Relaxed point defects in CdGa4P4S (R3m)

Each is one defect in a periodic cell, named by the atoms that it adds and removes. Nearby atoms may have rearranged, and its site needn't be the most stable one. Unless it was free, the lattice is the bulk crystal's, which may come from another functional.

Br in place of one S atom (BrCd7Ga28P28S6, charge -1), loosely relaxed in r2SCAN:
70
Lattice="-7.77 -6.729 0 1.9425 -10.0935 0 0 -2.243 16.1515" pbc="T T T"
Br -5.849 -12.283 0.005
Cd -3.553 -13.649 0.115
Cd -5.815 -9.614 0.149
Cd -0.363 -6.939 0.125
P -5.835 -16.806 2.489
P -1.951 -10.085 2.489
P -3.898 -6.72 2.508
P -1.947 -3.357 2.489
P -3.839 -13.481 2.583
P -5.834 -10.011 2.601
P -0.074 -6.76 2.587
Ga -5.833 -14.575 3.26
Ga -3.88 -11.211 3.258
Ga 0.003 -11.208 3.251
Ga -1.985 -7.872 3.334
Ga -5.832 -7.798 3.342
Ga -3.849 -4.498 3.326
Ga -0.002 -4.484 3.253
P -5.832 -14.578 5.631
P -3.889 -11.209 5.629
P -0.004 -11.208 5.614
P -0.005 -4.487 5.62
P -1.97 -7.863 5.678
P -5.835 -7.82 5.684
P -3.871 -4.491 5.668
Ga -3.881 -15.681 6.437
Ga -5.825 -12.338 6.393
Ga -1.931 -12.33 6.392
Ga -3.898 -8.982 6.429
Ga 0.004 -8.977 6.405
Ga -1.931 -5.613 6.415
Ga -0.004 -2.253 6.39
P -1.928 -12.332 8.744
P 0 -2.263 8.739
P -3.892 -15.693 8.781
P -5.828 -12.345 8.753
P -3.889 -8.978 8.78
P 0.006 -8.977 8.76
P -1.947 -5.616 8.758
Ga -5.821 -16.851 9.53
Ga -3.866 -13.447 9.545
Ga -5.825 -10.114 9.519
Ga -1.923 -10.1 9.52
Ga -3.885 -6.729 9.525
Ga 0.004 -6.736 9.546
Ga -1.933 -3.378 9.504
P -5.823 -16.816 11.855
P -3.91 -13.479 11.876
P -5.823 -10.117 11.884
P -1.929 -10.1 11.884
P 0.04 -6.768 11.881
P -3.891 -6.736 11.893
P -1.931 -3.382 11.872
Ga -1.957 -14.564 12.576
Ga -3.856 -11.261 12.582
Ga 0.051 -11.227 12.565
Ga -5.855 -7.866 12.577
Ga -1.911 -7.84 12.586
Ga 0.007 -4.545 12.586
Ga -5.804 -14.624 13.061
S -1.926 -14.572 14.913
S -3.847 -11.205 14.92
S -0.009 -11.223 14.902
S -5.852 -7.865 14.918
S -1.959 -7.819 14.921
S -0.008 -4.463 14.921
Cd -1.948 -12.363 16.137
Cd 1.908 -12.296 16.139
Cd -3.892 -8.959 16.134
Cd -1.908 -5.596 16.138

Br in place of one S atom (BrCd16Ga64P64S15, charge +1), relaxed in r2SCAN:
160
Lattice="-15.54 0 0 -7.77 -13.458 0 -7.77 4.486 16.1515" pbc="T T T"
Cd -9.698 -10.09 0.013
Cd -5.846 -10.089 0.014
Cd -11.642 -6.722 0.03
Cd -7.771 -6.723 0.02
Cd -3.901 -6.719 0.031
Cd -13.587 -3.352 0.013
Cd -9.71 -3.368 0.019
Cd -5.834 -3.366 0.02
Cd -1.954 -3.352 0.014
Cd -15.542 0 0.006
Cd -11.662 -0.014 0.013
Cd -7.775 -0.016 0.03
Cd -3.882 -0.016 0.014
Cd -17.705 -10.218 0.126
Cd -13.382 -10.221 0.126
Cd -15.54 -6.477 0.126
P -21.371 -10.094 2.514
P -9.72 -10.095 2.514
P -19.436 -6.724 2.524
P -11.655 -6.725 2.524
P -7.775 -6.728 2.518
P -17.485 -3.364 2.514
P -13.606 -3.364 2.513
P -9.718 -3.364 2.517
P -5.832 -3.363 2.518
P -15.546 0.001 2.506
P -11.661 0.003 2.513
P -7.777 -0.007 2.523
P -3.889 0.002 2.514
P -17.489 -10.095 2.582
P -13.598 -10.096 2.582
P -15.545 -6.725 2.581
Ga -23.315 -11.217 3.275
Ga -19.446 -11.224 3.31
Ga -15.543 -11.237 3.309
Ga -11.642 -11.226 3.311
Ga -21.377 -7.854 3.284
Ga -9.713 -7.854 3.282
Ga -17.506 -7.839 3.307
Ga -13.584 -7.84 3.308
Ga -19.429 -4.479 3.284
Ga -15.545 -4.467 3.31
Ga -11.662 -4.479 3.282
Ga -7.775 -4.485 3.281
Ga -17.485 -1.12 3.275
Ga -13.606 -1.119 3.274
Ga -9.725 -1.123 3.283
Ga -5.828 -1.122 3.282
P -23.307 -11.222 5.646
P -17.475 -1.12 5.647
P -13.601 -1.119 5.645
P -19.429 -11.221 5.671
P -15.537 -11.219 5.672
P -11.644 -11.221 5.673
P -21.366 -7.854 5.653
P -17.482 -7.85 5.671
P -13.593 -7.852 5.671
P -9.708 -7.854 5.651
P -19.421 -4.485 5.653
P -15.537 -4.479 5.671
P -11.654 -4.484 5.651
P -7.768 -4.487 5.651
P -9.714 -1.124 5.652
P -5.824 -1.124 5.651
Ga -23.306 -8.981 6.404
Ga -19.426 -8.976 6.419
Ga -15.537 -8.974 6.426
Ga -11.646 -8.974 6.419
Ga -21.363 -5.61 6.405
Ga -17.48 -5.604 6.42
Ga -13.591 -5.604 6.419
Ga -9.711 -5.61 6.404
Ga -19.416 -2.241 6.403
Ga -15.536 -2.237 6.421
Ga -11.66 -2.241 6.403
Ga -7.768 -2.244 6.403
Ga -17.471 1.115 6.422
Ga -13.601 1.115 6.422
Ga -9.712 1.114 6.419
Ga -5.82 1.114 6.419
P -23.307 -8.981 8.773
P -19.423 -8.974 8.787
P -15.537 -8.973 8.794
P -11.651 -8.974 8.787
P -21.364 -5.609 8.776
P -17.48 -5.607 8.788
P -13.596 -5.607 8.787
P -9.712 -5.609 8.775
P -19.416 -2.241 8.773
P -15.539 -2.241 8.791
P -11.662 -2.239 8.773
P -7.769 -2.242 8.774
P -17.479 1.12 8.792
P -13.598 1.12 8.791
P -9.711 1.12 8.787
P -5.823 1.12 8.787
Ga -25.249 -10.095 9.547
Ga -21.365 -10.095 9.547
Ga -17.48 -10.095 9.549
Ga -13.594 -10.095 9.549
Ga -23.308 -6.739 9.513
Ga -19.422 -6.731 9.54
Ga -15.537 -6.73 9.549
Ga -11.653 -6.73 9.54
Ga -21.358 -3.361 9.513
Ga -17.48 -3.365 9.547
Ga -13.597 -3.365 9.547
Ga -9.72 -3.36 9.512
Ga -19.422 -0.002 9.547
Ga -11.654 0 9.546
Ga -7.767 0 9.539
Ga -15.538 -0.001 9.556
P -25.249 -10.094 11.922
P -21.366 -10.094 11.922
P -17.48 -10.094 11.922
P -13.594 -10.094 11.922
P -23.307 -6.759 11.893
P -19.416 -6.734 11.914
P -15.538 -6.73 11.923
P -11.659 -6.732 11.914
P -21.341 -3.35 11.892
P -17.481 -3.365 11.922
P -13.596 -3.363 11.921
P -9.738 -3.347 11.891
P -19.423 -0.001 11.922
P -15.538 -0.001 11.929
P -11.654 0 11.921
P -7.768 0.008 11.913
Ga -23.311 -4.485 12.4
Ga -25.266 -7.852 12.657
Ga -21.348 -7.853 12.658
Ga -17.474 -7.855 12.671
Ga -13.6 -7.854 12.67
Ga -19.415 -4.501 12.658
Ga -15.538 -4.488 12.665
Ga -11.663 -4.499 12.658
Ga -21.373 -1.107 12.657
Ga -17.481 -1.124 12.672
Ga -13.594 -1.122 12.672
Ga -9.704 -1.106 12.658
Ga -19.423 2.243 12.665
Ga -15.537 2.242 12.672
Ga -11.651 2.243 12.665
Ga -7.766 2.249 12.67
S -25.241 -7.854 14.96
S -21.382 -7.858 14.961
S -29.132 -7.845 14.966
S -17.489 -7.847 14.967
S -27.197 -4.469 14.961
Br -23.311 -4.485 14.958
S -19.427 -4.472 14.961
S -15.541 -4.477 14.962
S -25.264 -1.129 14.961
S -21.355 -1.128 14.96
S -17.483 -1.121 14.968
S -13.598 -1.12 14.968
S -23.31 2.237 14.966
S -19.418 2.241 14.963
S -15.54 2.244 14.968
S -11.662 2.239 14.963

Br in place of one S atom (BrCd7Ga28P28S6, charge +1), relaxed in HSE06:
70
Lattice="-7.77 -6.729 0 1.9425 -10.0935 0 0 -2.243 16.1515" pbc="T T T"
Cd -1.934 -10.107 0.031
Cd 1.921 -10.097 0.03
Cd -3.888 -6.729 0.012
Cd -1.938 -3.352 0.031
Cd -3.689 -13.586 0.124
Cd -5.82 -9.851 0.125
Cd -0.211 -6.841 0.125
P -5.832 -16.827 2.524
P -1.945 -10.086 2.524
P -3.892 -6.729 2.519
P -1.959 -3.36 2.525
P -3.894 -13.458 2.573
P -5.831 -10.089 2.573
P -0.01 -6.723 2.575
Ga -5.83 -14.6 3.299
Ga -3.867 -11.21 3.299
Ga 0.001 -11.216 3.29
Ga -1.952 -7.856 3.308
Ga -5.824 -7.841 3.309
Ga -3.878 -4.497 3.305
Ga -0.015 -4.475 3.296
P -5.833 -14.578 5.666
P -3.884 -11.21 5.665
P -0.001 -11.211 5.655
P -5.832 -7.842 5.672
P -1.953 -7.847 5.671
P -3.888 -4.483 5.667
P -0.009 -4.485 5.661
Ga -3.881 -15.699 6.419
Ga -5.823 -12.335 6.405
Ga -1.932 -12.335 6.411
Ga -3.884 -8.973 6.422
Ga 0 -8.975 6.411
Ga -1.942 -5.607 6.418
Ga 0.002 -2.247 6.408
P -3.885 -15.703 8.789
P -5.827 -12.334 8.779
P -1.935 -12.331 8.782
P -3.885 -8.974 8.792
P -0.001 -8.97 8.784
P -1.951 -5.601 8.788
P 0.003 -2.254 8.778
Ga -5.822 -16.84 9.518
Ga -3.869 -13.455 9.517
Ga -5.818 -10.099 9.546
Ga -1.934 -10.095 9.545
Ga -3.878 -6.736 9.545
Ga -0.001 -6.725 9.519
Ga -1.934 -3.365 9.55
P -5.825 -16.85 11.902
P -3.855 -13.445 11.901
P -5.825 -10.089 11.927
P -1.943 -10.098 11.925
P -3.876 -6.733 11.925
P -0.023 -6.711 11.903
P -1.944 -3.365 11.931
Ga -5.818 -14.582 12.413
Ga -1.926 -14.598 12.672
Ga -3.884 -11.211 12.668
Ga -0.003 -11.22 12.668
Ga -5.805 -7.851 12.669
Ga -1.934 -7.868 12.669
Ga 0.014 -4.475 12.669
Br -5.83 -14.575 14.964
S -1.952 -14.575 14.976
S -3.868 -11.223 14.971
S 0.004 -11.21 14.971
S -5.849 -7.861 14.973
S -1.944 -7.831 14.972
S -0.003 -4.494 14.972

Br in place of one S atom (BrCd7Ga28P28S6, charge -1), relaxed in HSE06:
70
Lattice="-7.77 -6.729 0 1.9425 -10.0935 0 0 -2.243 16.1515" pbc="T T T"
Cd -3.567 -13.644 0.093
Br -5.852 -12.291 0.06
Cd -5.814 -9.637 0.125
Cd -0.354 -6.934 0.105
P -5.831 -16.811 2.486
P -1.952 -10.084 2.485
P -3.896 -6.719 2.495
P -1.951 -3.357 2.484
P -3.841 -13.482 2.572
P -5.834 -10.011 2.59
P -0.076 -6.76 2.577
Ga 0.002 -11.208 3.25
Ga -0.003 -4.484 3.247
Ga -5.834 -14.578 3.256
Ga -3.881 -11.211 3.255
Ga -1.987 -7.87 3.332
Ga -5.827 -7.8 3.339
Ga -3.853 -4.498 3.321
P -5.834 -14.575 5.63
P -3.889 -11.211 5.629
P 0.002 -11.206 5.614
P -0.006 -4.49 5.617
P -1.972 -7.864 5.681
P -5.836 -7.821 5.686
P -3.872 -4.486 5.669
Ga -3.883 -15.68 6.434
Ga -5.824 -12.337 6.398
Ga -1.927 -12.324 6.391
Ga -3.9 -8.984 6.431
Ga 0.004 -8.975 6.408
Ga -1.934 -5.611 6.415
Ga -0.003 -2.257 6.39
P -1.927 -12.33 8.744
P 0.001 -2.263 8.741
P -3.895 -15.69 8.783
P -5.824 -12.349 8.76
P -3.891 -8.98 8.786
P 0.009 -8.973 8.765
P -1.947 -5.618 8.762
Ga -5.82 -16.853 9.54
Ga -5.828 -10.116 9.526
Ga -1.923 -10.099 9.524
Ga -3.888 -6.729 9.528
Ga -1.933 -3.377 9.51
Ga -3.86 -13.447 9.554
Ga 0.005 -6.734 9.556
P -5.82 -16.781 11.863
P -3.935 -13.494 11.88
P -5.821 -10.117 11.895
P -1.927 -10.095 11.894
P 0.067 -6.78 11.887
P -3.894 -6.733 11.899
P -1.932 -3.377 11.883
Ga -1.968 -14.557 12.568
Ga -3.855 -11.272 12.572
Ga 0.061 -11.215 12.562
Ga -5.864 -7.858 12.57
Ga -1.9 -7.829 12.574
Ga 0.009 -4.552 12.575
Ga -5.805 -14.619 13.149
S -1.921 -14.576 14.906
S -3.843 -11.206 14.911
S -0.013 -11.231 14.9
S -5.853 -7.871 14.911
S -1.959 -7.819 14.911
S -0.009 -4.46 14.912
Cd -1.952 -12.371 16.127
Cd 1.908 -12.298 16.13
Cd -3.89 -8.96 16.117
Cd -1.904 -5.598 16.127

Br in place of one S atom (BrCd7Ga28P28S6, atomic moments summing to 0.3 μB), relaxed in HSE06:
70
Lattice="-7.77 -6.729 0 1.9425 -10.0935 0 0 -2.243 16.1515" pbc="T T T"
Cd -1.957 -10.106 0.018
Cd 1.928 -10.071 0.02
Cd -3.886 -6.707 0.017
Cd -1.915 -3.352 0.02
Cd -3.706 -13.55 0.116
Cd -5.82 -9.86 0.129
Cd -0.172 -6.829 0.108
P -5.833 -16.82 2.52
P -1.95 -10.081 2.517
P -3.896 -6.719 2.522
P -1.955 -3.356 2.52
P -3.893 -13.451 2.57
P -5.836 -10.083 2.578
P -0.011 -6.726 2.565
Ga -5.828 -14.596 3.308
Ga -3.87 -11.205 3.306
Ga -0.001 -11.21 3.288
Ga -5.827 -7.837 3.316
Ga -1.954 -7.848 3.309
Ga -3.879 -4.488 3.311
Ga -0.016 -4.479 3.303
P -5.833 -14.584 5.676
P -3.885 -11.217 5.673
P -0.003 -11.214 5.656
P -1.951 -7.856 5.671
P -5.833 -7.848 5.677
P -3.888 -4.488 5.672
P -0.008 -4.493 5.666
Ga -3.878 -15.707 6.44
Ga -5.823 -12.343 6.43
Ga -1.929 -12.341 6.425
Ga -3.881 -8.979 6.435
Ga -0.002 -8.982 6.432
Ga -1.947 -5.615 6.428
Ga -0.003 -2.254 6.42
P -3.893 -15.699 8.808
P -5.83 -12.336 8.803
P -1.925 -12.336 8.791
P -3.888 -8.974 8.802
P -0.007 -8.969 8.804
P -1.966 -5.605 8.791
P -0.007 -2.25 8.785
Ga -5.829 -16.828 9.538
Ga -3.876 -13.449 9.537
Ga -5.825 -10.092 9.544
Ga -3.889 -6.733 9.548
Ga 0.001 -6.72 9.535
Ga -1.937 -10.1 9.551
Ga -1.932 -3.369 9.552
P -5.831 -16.876 11.902
P -3.848 -13.455 11.906
P -5.823 -10.099 11.918
P -1.95 -10.104 11.928
P -3.882 -6.744 11.928
P -0.021 -6.72 11.902
P -1.929 -3.377 11.931
Ga -5.819 -14.605 12.257
Ga -1.914 -14.605 12.663
Ga -3.886 -11.222 12.66
Ga -0.009 -11.234 12.658
Ga -5.808 -7.865 12.658
Ga -1.934 -7.871 12.662
Ga 0.021 -4.49 12.66
Br -5.823 -14.55 14.988
S -1.935 -14.575 14.971
S -3.877 -11.199 14.972
S -0.006 -11.21 14.969
S -5.841 -7.84 14.972
S -1.936 -7.831 14.97
S 0.006 -4.473 14.973
